Relaxed crystal structures

AgClF (P41), relaxed in r2SCAN:
{"group": "P4_1", "cell": {"a": 4.51, "c": 11.73}, "sites": [["Ag", "4a", 0.33, 0.8879, 0], ["F", "4a", 0.4125, 0.2162, 0.1212], ["Cl", "4a", 0.9315, 0.7108, 0.1236]]}

AgNiF4 (I41md), relaxed in r2SCAN:
{"group": "I4_1md", "cell": {"a": 6.683, "c": 6.781}, "sites": [["Ag", "4a", 0, 0, 0], ["Ni", "4a", 0, 0, 0.497], ["F", "8b", 0, 0.1933, 0.2806], ["F", "8b", 0, 0.1981, 0.7181]]}

AgMgF4 (Cc), relaxed in r2SCAN:
{"group": "Cc", "cell": {"a": 6.773, "b": 9.435, "c": 5.902, "beta": 126.75}, "sites": [["Ag", "4a", 0.0003, 0.1242, 0.0124], ["Mg", "4a", 0.4921, 0.1261, 1.0041], ["F", "4a", 0.1354, 0.2793, 0.3169], ["F", "4a", 0.8159, 0.9738, 0.7056], ["F", "4a", 0.6744, 0.2755, 0.2948], ["F", "4a", 0.3704, 0.9753, 0.7004]]}

AgCuF4 (P21), relaxed in r2SCAN:
{"group": "P2_1", "cell": {"a": 3.508, "b": 4.521, "c": 9.867, "beta": 88.71}, "sites": [["Ag", "2a", 0.1872, 0, 0.8611], ["Cu", "2a", 0.6783, 0.5021, 0.6144], ["F", "2a", 0.2408, 0.3188, 0.0138], ["F", "2a", 0.0887, 0.6699, 0.7129], ["F", "2a", 0.6278, 0.199, 0.744], ["F", "2a", 0.7134, 0.8166, 0.4891]]}

AgF2 (I212121), relaxed in r2SCAN:
{"group": "I2_12_12_1", "cell": {"a": 4.795, "b": 3.375, "c": 11.936}, "sites": [["Ag", "4c", 0, 0.25, 0.121], ["F", "4a", 0.7703, 0, 0.25], ["F", "4b", 0.25, 0.506, 0]]}

AgF2 (P41212), relaxed in PBE0:
{"group": "P4_12_12", "cell": {"a": 4.101, "c": 10.631}, "sites": [["Ag", "4a", 0.3935, 0.3935, 0], ["F", "8b", 0.4829, 0.7778, 0.1243]]}

Ag2CuF6 (P21/c), relaxed in PBE0:
{"group": "P2_1/c", "cell": {"a": 3.62, "b": 4.528, "c": 15.343, "beta": 99.25}, "sites": [["Cu", "2a", 0, 0, 0], ["Ag", "4e", 0.6117, 0.5068, 0.1607], ["F", "4e", 0.7432, 0.8262, 0.2587], ["F", "4e", 0.4481, 0.1726, 0.067], ["F", "4e", -0.0086, 0.7024, 0.0863]]}

AgRuF4 (P21/c), relaxed in LAK:
{"group": "P2_1/c", "cell": {"a": 5.992, "b": 5.158, "c": 5.323, "beta": 95.19}, "sites": [["Ag", "2a", 0, 0, 0], ["Ru", "2d", 0.5, 0, 0.5], ["F", "4e", 0.191, 0.1243, 0.4041], ["F", "4e", 0.3954, 0.6688, 0.3239]]}
